Relaxed structures: P-3m1 MgBe2N2(0001) on I-42d CuInSe2(103)

8 cells of MgBe2N2(0001) on 1 of CuInSe2(103), with [11-20] along [010]; the film is strained by +2.6% and −1.5% in the plane and +0.0% along its normal. The learned potential PET-MAD placed the film on the substrate, for up to three pairs of terminations. DFT then relaxed up to 6 Å on each side of the interface, with the rest of the substrate held and the rest of the film rigid, and the same atoms of each slab alone.

The interface (64 Be, 14 Cu, 14 In, 32 Mg, 64 N and 28 Se atoms), relaxed in r2SCAN+rVV10:
216
Lattice="5.7861 0 0 -2.893 10.4423 0 0 0 56" pbc="T T F"
Se 1.65 6.345 6.573
Se 1.608 2.144 7.397
In 0.486 4.49 7.632
Se -1.49 8.426 8.3
In 0.384 0.287 8.626
Cu 2.697 6.506 8.672
Se 4.181 4.542 9.19
Cu 2.765 2.543 9.471
Se 4.184 0.664 10.181
In -0.015 8.8 10.39
Se 1.637 6.852 10.836
In -0.037 4.88 11.242
Se 1.446 2.746 11.516
Cu -0.003 0.86 11.992
Se -1.621 9.291 12.436
Cu 2.893 7.282 12.838
Se -1.446 5.418 13.337
In 2.893 3.263 13.642
Se 4.514 1.254 14.044
In 0 9.687 14.447
Se 1.446 7.532 14.752
Cu 0 5.668 15.251
Se 1.272 3.658 15.653
Cu 0 1.649 16.055
Se -1.446 10.227 16.555
In 2.893 8.072 16.86
Se -1.272 6.063 17.262
In 2.893 4.053 17.664
Se 4.34 1.898 17.969
Cu 2.893 0.034 18.468
Se 1.272 8.467 18.87
Cu 0 6.458 19.273
Se 1.446 4.593 19.772
In 0 2.439 20.077
Se 1.621 0.429 20.479
In 2.893 8.862 20.881
Se -1.446 6.707 21.186
Cu 2.893 4.843 21.686
Se 4.165 2.834 22.088
Cu 2.893 0.824 22.49
Se 1.446 9.402 22.989
In 0 7.248 23.294
Se 1.625 5.247 23.709
In -0.025 3.252 24.114
Se 1.43 1.088 24.335
Cu 2.943 9.652 24.889
Se -1.656 7.597 25.312
Cu 2.684 5.631 25.853
Se 4.308 3.809 26.203
In 2.863 1.609 26.456
In 0.366 7.818 26.905
Se 1.651 10.068 26.912
Cu 0.468 3.994 27.577
Se 1.643 5.956 27.968
Se 1.288 1.949 28.403
Cu 5.283 0.357 29.004
Be 2.177 2.008 30.609
Be 5.089 2.086 30.735
Be 2.197 7.149 30.708
Be -0.693 7.158 30.749
Be -2.068 9.726 30.74
Be 0.714 9.747 30.715
Be 0.747 4.578 30.762
Be 3.641 4.578 30.757
N 5.098 0.206 30.96
N 2.206 0.171 31.131
N 3.64 2.845 31.092
N -0.699 5.438 31.103
N 2.199 5.424 31.144
N -2.137 8.027 31.083
N 0.753 8.03 31.083
N 0.73 2.853 31.191
Mg 0.774 1.078 32.507
Mg 3.618 1.072 32.497
Mg 2.193 3.661 32.538
Mg 0.756 6.265 32.546
Mg 3.641 6.264 32.545
Mg 2.198 8.848 32.532
Mg -0.698 3.676 32.571
Mg -0.686 8.876 32.556
N 2.198 1.894 33.943
N 5.087 1.887 33.933
N -0.695 7.118 33.945
N 2.198 7.117 33.944
N -2.146 9.726 33.93
N 0.757 9.726 33.931
N 0.75 4.508 33.958
N 3.644 4.504 33.952
Be 2.198 0.16 34.408
Be 5.089 0.158 34.404
Be 0.752 2.763 34.417
Be 3.641 2.759 34.418
Be -0.695 5.377 34.428
Be 2.196 5.371 34.423
Be -2.143 7.986 34.42
Be 0.753 7.985 34.422
Be 2.197 1.887 35.708
Be 5.09 1.887 35.708
Be 0.751 4.498 35.708
Be 3.644 4.498 35.708
Be -0.696 7.108 35.708
Be 2.197 7.108 35.708
Be -2.142 9.719 35.708
Be 0.751 9.719 35.708
N 2.197 0.148 36.188
N 5.09 0.148 36.188
N 0.75 2.759 36.188
N 3.643 2.759 36.188
N -0.696 5.37 36.188
N 2.197 5.37 36.188
N -2.143 7.98 36.188
N 0.751 7.98 36.188
Mg 0.751 1.013 37.587
Mg 3.644 1.013 37.587
Mg -0.696 3.624 37.587
Mg 2.197 3.624 37.587
Mg 0.751 6.234 37.587
Mg 3.644 6.234 37.587
Mg -0.696 8.845 37.587
Mg 2.197 8.845 37.587
N 2.197 1.878 38.985
N 5.09 1.878 38.985
N 0.751 4.488 38.985
N 3.644 4.488 38.985
N -0.696 7.099 38.985
N 2.197 7.099 38.985
N -2.142 9.71 38.985
N 0.751 9.71 38.985
Be 2.197 0.139 39.465
Be 5.09 0.139 39.465
Be 0.751 2.75 39.465
Be 3.644 2.75 39.465
Be -0.696 5.36 39.465
Be 2.197 5.36 39.465
Be -2.142 7.971 39.465
Be 0.751 7.971 39.465
Be 2.197 1.887 40.762
Be 5.09 1.887 40.762
Be 0.751 4.498 40.762
Be 3.644 4.498 40.762
Be -0.696 7.108 40.762
Be 2.197 7.108 40.762
Be -2.142 9.719 40.762
Be 0.751 9.719 40.762
N 2.197 0.148 41.242
N 5.09 0.148 41.242
N 0.75 2.759 41.242
N 3.643 2.759 41.242
N -0.696 5.37 41.242
N 2.197 5.37 41.242
N -2.143 7.98 41.242
N 0.751 7.98 41.242
Mg 0.751 1.013 42.64
Mg 3.644 1.013 42.64
Mg -0.696 3.624 42.64
Mg 2.197 3.624 42.64
Mg 0.751 6.234 42.64
Mg 3.644 6.234 42.64
Mg -0.696 8.845 42.64
Mg 2.197 8.845 42.64
N 2.197 1.878 44.038
N 5.09 1.878 44.038
N 0.751 4.488 44.038
N 3.644 4.488 44.038
N -0.696 7.099 44.038
N 2.197 7.099 44.038
N -2.142 9.71 44.038
N 0.751 9.71 44.038
Be 2.197 0.139 44.518
Be 5.09 0.139 44.518
Be 0.751 2.75 44.518
Be 3.644 2.75 44.518
Be -0.696 5.36 44.518
Be 2.197 5.36 44.518
Be -2.142 7.971 44.518
Be 0.751 7.971 44.518
Be 2.2 1.869 45.804
Be 5.093 1.869 45.804
Be 0.754 4.48 45.804
Be 3.647 4.48 45.804
Be -0.693 7.091 45.804
Be 2.2 7.091 45.804
Be -2.139 9.701 45.804
Be 0.754 9.701 45.804
N 2.201 0.129 46.276
N 5.094 0.129 46.276
N 0.755 2.74 46.276
N 3.648 2.74 46.276
N -0.692 5.35 46.276
N 2.201 5.35 46.276
N -2.138 7.961 46.276
N 0.755 7.961 46.276
Mg 0.756 0.971 47.678
Mg 3.649 0.971 47.678
Mg -0.691 3.582 47.678
Mg 2.202 3.582 47.678
Mg 0.756 6.193 47.678
Mg 3.649 6.193 47.678
Mg -0.691 8.803 47.678
Mg 2.202 8.803 47.678
N 2.199 1.812 49.125
N 5.092 1.812 49.125
N 0.753 4.423 49.125
N 3.646 4.423 49.125
N -0.694 7.034 49.125
N 2.199 7.034 49.125
N -2.14 9.644 49.125
N 0.753 9.644 49.125
Be 2.2 0.065 49.471
Be 5.093 0.065 49.471
Be 0.753 2.676 49.471
Be 3.646 2.676 49.471
Be -0.693 5.287 49.471
Be 2.2 5.287 49.471
Be -2.14 7.897 49.471
Be 0.753 7.897 49.471

The strained slab of P-3m1 MgBe2N2(0001) alone (64 Be, 32 Mg and 64 N atoms), relaxed in r2SCAN+rVV10:
160
Lattice="5.7861 0 0 -2.893 10.4423 0 0 0 32" pbc="T T F"
Be 2.195 1.958 6.632
Be 5.088 1.958 6.632
Be 0.748 4.569 6.632
Be 3.642 4.568 6.632
Be -0.698 7.179 6.632
Be 2.195 7.179 6.632
Be -2.145 9.79 6.632
Be 0.749 9.79 6.632
N 2.195 0.209 6.976
N 5.088 0.21 6.976
N 0.749 2.82 6.976
N 3.641 2.82 6.976
N -0.698 5.431 6.976
N 2.195 5.431 6.976
N -2.144 8.041 6.976
N 0.748 8.041 6.976
Mg 0.749 1.047 8.425
Mg 3.642 1.048 8.425
Mg -0.698 3.658 8.425
Mg 2.195 3.658 8.425
Mg 0.749 6.269 8.425
Mg 3.642 6.269 8.425
Mg -0.698 8.879 8.425
Mg 2.195 8.879 8.425
N 2.195 1.892 9.827
N 5.088 1.892 9.827
N 0.749 4.503 9.827
N 3.642 4.503 9.827
N -0.698 7.113 9.827
N 2.195 7.113 9.827
N -2.144 9.724 9.827
N 0.749 9.724 9.827
Be 2.195 0.151 10.306
Be 5.088 0.152 10.306
Be 0.749 2.762 10.306
Be 3.642 2.762 10.306
Be -0.698 5.373 10.306
Be 2.195 5.373 10.306
Be -2.144 7.983 10.306
Be 0.749 7.983 10.306
Be 2.195 1.885 11.594
Be 5.088 1.885 11.594
Be 0.749 4.496 11.594
Be 3.642 4.496 11.594
Be -0.698 7.106 11.594
Be 2.195 7.106 11.594
Be -2.144 9.717 11.594
Be 0.749 9.717 11.594
N 2.195 0.146 12.074
N 5.088 0.146 12.074
N 0.749 2.757 12.074
N 3.642 2.757 12.074
N -0.698 5.367 12.074
N 2.195 5.367 12.074
N -2.144 7.978 12.074
N 0.749 7.978 12.074
Mg 0.749 1.011 13.473
Mg 3.642 1.011 13.473
Mg -0.698 3.622 13.473
Mg 2.195 3.622 13.473
Mg 0.749 6.232 13.473
Mg 3.642 6.232 13.473
Mg -0.698 8.843 13.473
Mg 2.195 8.843 13.473
N 2.195 1.876 14.871
N 5.088 1.876 14.871
N 0.749 4.486 14.871
N 3.642 4.486 14.871
N -0.698 7.097 14.871
N 2.195 7.097 14.871
N -2.144 9.707 14.871
N 0.749 9.707 14.871
Be 2.195 0.137 15.351
Be 5.088 0.137 15.351
Be 0.749 2.748 15.351
Be 3.642 2.748 15.351
Be -0.698 5.358 15.351
Be 2.195 5.358 15.351
Be -2.144 7.969 15.351
Be 0.749 7.969 15.351
Be 2.195 1.885 16.648
Be 5.088 1.885 16.648
Be 0.749 4.496 16.648
Be 3.642 4.496 16.648
Be -0.698 7.106 16.648
Be 2.195 7.106 16.648
Be -2.144 9.717 16.648
Be 0.749 9.717 16.648
N 2.195 0.146 17.128
N 5.088 0.146 17.128
N 0.749 2.757 17.128
N 3.642 2.757 17.128
N -0.698 5.367 17.128
N 2.195 5.367 17.128
N -2.144 7.978 17.128
N 0.749 7.978 17.128
Mg 0.749 1.011 18.526
Mg 3.642 1.011 18.526
Mg -0.698 3.622 18.526
Mg 2.195 3.622 18.526
Mg 0.749 6.232 18.526
Mg 3.642 6.232 18.526
Mg -0.698 8.843 18.526
Mg 2.195 8.843 18.526
N 2.195 1.876 19.924
N 5.088 1.876 19.924
N 0.749 4.486 19.924
N 3.642 4.486 19.924
N -0.698 7.097 19.924
N 2.195 7.097 19.924
N -2.144 9.707 19.924
N 0.749 9.707 19.924
Be 2.195 0.137 20.404
Be 5.088 0.137 20.404
Be 0.749 2.748 20.404
Be 3.642 2.748 20.404
Be -0.698 5.358 20.404
Be 2.195 5.358 20.404
Be -2.144 7.969 20.404
Be 0.749 7.969 20.404
Be 2.198 1.867 21.69
Be 5.091 1.867 21.69
Be 0.752 4.478 21.69
Be 3.645 4.478 21.69
Be -0.695 7.089 21.69
Be 2.198 7.089 21.69
Be -2.141 9.699 21.69
Be 0.752 9.699 21.69
N 2.199 0.127 22.162
N 5.092 0.127 22.162
N 0.753 2.737 22.162
N 3.646 2.737 22.162
N -0.694 5.348 22.162
N 2.199 5.348 22.162
N -2.14 7.959 22.162
N 0.753 7.959 22.162
Mg 0.754 0.969 23.564
Mg 3.647 0.969 23.564
Mg -0.693 3.58 23.564
Mg 2.2 3.58 23.564
Mg 0.754 6.191 23.564
Mg 3.647 6.191 23.564
Mg -0.693 8.801 23.564
Mg 2.2 8.801 23.564
N 2.197 1.81 25.011
N 5.09 1.81 25.011
N 0.751 4.421 25.011
N 3.644 4.421 25.011
N -0.696 7.032 25.011
N 2.197 7.032 25.011
N -2.142 9.642 25.011
N 0.751 9.642 25.011
Be 2.198 0.063 25.357
Be 5.091 0.063 25.357
Be 0.751 2.674 25.357
Be 3.644 2.674 25.357
Be -0.695 5.284 25.357
Be 2.198 5.284 25.357
Be -2.142 7.895 25.357
Be 0.751 7.895 25.357

The interface (64 Be, 14 Cu, 14 In, 32 Mg, 64 N and 28 Se atoms), relaxed in r2SCAN+rVV10:
216
Lattice="5.7861 0 0 -2.893 10.4423 0 0 0 56" pbc="T T F"
Se 4.511 4.413 6.647
Se 4.524 0.731 7.442
Cu 2.993 5.796 7.511
Cu 3.323 2.751 7.857
In 0.45 9.316 8.586
Se 1.503 6.925 8.763
In -0.106 4.821 8.884
Se 1.427 2.701 9.289
Cu 5.545 0.83 9.595
Se -1.619 9.345 10.155
Cu 2.996 7.281 10.646
Se -1.421 5.368 11.098
In 2.863 3.25 11.383
Se 4.518 1.246 11.769
In 0 9.687 12.205
Se 1.446 7.532 12.51
Cu 0 5.668 13.009
Se 1.272 3.658 13.411
Cu 0 1.649 13.813
Se -1.446 10.227 14.313
In 2.893 8.072 14.618
Se -1.272 6.063 15.02
In 2.893 4.053 15.422
Se 4.34 1.898 15.727
Cu 2.893 0.034 16.226
Se 1.272 8.467 16.628
Cu 0 6.458 17.031
Se 1.446 4.593 17.53
In 0 2.439 17.835
Se 1.621 0.429 18.237
In 2.893 8.862 18.639
Se -1.446 6.707 18.944
Cu 2.893 4.843 19.444
Se 4.165 2.834 19.846
Cu 2.893 0.824 20.248
Se 1.446 9.402 20.747
In 0 7.248 21.052
Se 1.621 5.238 21.455
In 0 3.229 21.857
Se 1.446 1.074 22.162
Cu 2.893 9.652 22.661
Se -1.621 7.643 23.063
Cu 2.835 5.672 23.507
Se 4.287 3.778 23.926
In 2.854 1.631 24.305
Se 1.62 10.07 24.592
In -0.008 8.133 25.076
Se 1.249 5.814 25.328
Cu -0.214 3.94 25.947
Se 1.203 2.015 26.288
Cu -2.763 10.337 26.541
In 3.182 6.245 26.931
Se -1.411 8.484 27.24
Se 4.383 4.26 27.981
Se 4.342 0.075 28.283
In 2.8 2.079 28.365
Be 4.953 0.36 30.465
Be 2.098 0.325 30.612
N 2.125 2.222 30.593
Be 0.608 3.14 30.595
Be 3.626 3.191 30.671
Be -0.798 5.695 30.663
Be 2.096 5.709 30.689
Be -2.236 8.288 30.656
Be 0.63 8.3 30.668
N 0.664 4.837 31.03
N -0.8 7.423 31.023
N 2.092 7.437 31.001
N -2.242 10.024 31.026
N 5 2.281 31.063
N 3.534 4.855 31.108
N 0.616 10.019 31.151
Mg 0.592 1.329 32.404
Mg 3.587 1.33 32.415
Mg -0.784 3.994 32.488
Mg 2.095 4.063 32.504
Mg 0.64 6.613 32.467
Mg 3.55 6.606 32.469
Mg -0.804 9.2 32.489
Mg 2.089 9.209 32.452
N 2.088 0.548 33.85
N 4.988 0.536 33.869
N 0.656 3.145 33.854
N 3.535 3.143 33.857
N -0.796 5.758 33.88
N 2.093 5.764 33.878
N -2.247 8.367 33.874
N 0.647 8.363 33.882
Be 2.093 2.267 34.324
Be 4.987 2.268 34.333
Be -2.25 10.112 34.342
Be 0.649 10.108 34.338
Be 0.645 4.897 34.356
Be 3.545 4.893 34.352
Be -0.797 7.496 34.355
Be 2.092 7.501 34.35
Be 2.094 0.544 35.635
Be 4.987 0.544 35.635
Be 0.647 3.154 35.635
Be 3.54 3.154 35.635
Be -0.799 5.765 35.635
Be 2.094 5.765 35.635
Be -2.246 8.376 35.635
Be 0.647 8.376 35.635
N 2.093 2.283 36.115
N 4.987 2.283 36.115
N 0.647 4.893 36.115
N 3.54 4.893 36.115
N -0.8 7.504 36.115
N 2.093 7.504 36.115
N -2.246 10.114 36.115
N 0.647 10.114 36.115
Mg 0.647 1.417 37.513
Mg 3.54 1.417 37.513
Mg -0.799 4.028 37.513
Mg 2.094 4.028 37.513
Mg 0.647 6.639 37.513
Mg 3.54 6.639 37.513
Mg -0.8 9.249 37.513
Mg 2.094 9.249 37.513
N 2.094 0.553 38.911
N 4.987 0.553 38.911
N 0.647 3.164 38.911
N 3.54 3.164 38.911
N -0.799 5.774 38.911
N 2.094 5.774 38.911
N -2.246 8.385 38.911
N 0.647 8.385 38.911
Be 2.094 2.292 39.392
Be 4.987 2.292 39.392
Be 0.647 4.902 39.392
Be 3.54 4.902 39.392
Be -0.799 7.513 39.392
Be 2.094 7.513 39.392
Be -2.246 10.124 39.392
Be 0.647 10.124 39.392
Be 2.094 0.544 40.688
Be 4.987 0.544 40.688
Be 0.647 3.154 40.688
Be 3.54 3.154 40.688
Be -0.799 5.765 40.688
Be 2.094 5.765 40.688
Be -2.246 8.376 40.688
Be 0.647 8.376 40.688
N 2.093 2.283 41.168
N 4.987 2.283 41.168
N 0.647 4.893 41.168
N 3.54 4.893 41.168
N -0.8 7.504 41.168
N 2.093 7.504 41.168
N -2.246 10.114 41.168
N 0.647 10.114 41.168
Mg 0.647 1.417 42.566
Mg 3.54 1.417 42.566
Mg -0.799 4.028 42.566
Mg 2.094 4.028 42.566
Mg 0.647 6.639 42.566
Mg 3.54 6.639 42.566
Mg -0.8 9.249 42.566
Mg 2.094 9.249 42.566
N 2.094 0.553 43.965
N 4.987 0.553 43.965
N 0.647 3.164 43.965
N 3.54 3.164 43.965
N -0.799 5.774 43.965
N 2.094 5.774 43.965
N -2.246 8.385 43.965
N 0.647 8.385 43.965
Be 2.094 2.292 44.445
Be 4.987 2.292 44.445
Be 0.647 4.902 44.445
Be 3.54 4.902 44.445
Be -0.799 7.513 44.445
Be 2.094 7.513 44.445
Be -2.246 10.124 44.445
Be 0.647 10.124 44.445
Be 2.097 0.561 45.73
Be 4.99 0.561 45.73
Be 0.65 3.172 45.73
Be 3.543 3.172 45.73
Be -0.796 5.782 45.73
Be 2.097 5.782 45.73
Be -2.243 8.393 45.73
Be 0.65 8.393 45.73
N 2.098 2.302 46.202
N 4.991 2.302 46.202
N 0.651 4.913 46.202
N 3.544 4.913 46.202
N -0.795 7.523 46.202
N 2.098 7.523 46.202
N -2.242 10.134 46.202
N 0.651 10.134 46.202
Mg 0.652 1.46 47.605
Mg 3.545 1.46 47.605
Mg -0.794 4.07 47.605
Mg 2.099 4.07 47.605
Mg 0.652 6.681 47.605
Mg 3.545 6.681 47.605
Mg -0.794 9.291 47.605
Mg 2.099 9.291 47.605
N 2.096 0.618 49.051
N 4.989 0.618 49.051
N 0.649 3.229 49.051
N 3.542 3.229 49.051
N -0.797 5.84 49.051
N 2.096 5.84 49.051
N -2.244 8.45 49.051
N 0.649 8.45 49.051
Be 2.096 2.365 49.398
Be 4.989 2.365 49.398
Be 0.649 4.976 49.398
Be 3.542 4.976 49.398
Be -0.797 7.587 49.398
Be 2.096 7.587 49.398
Be -2.244 10.197 49.398
Be 0.649 10.197 49.398
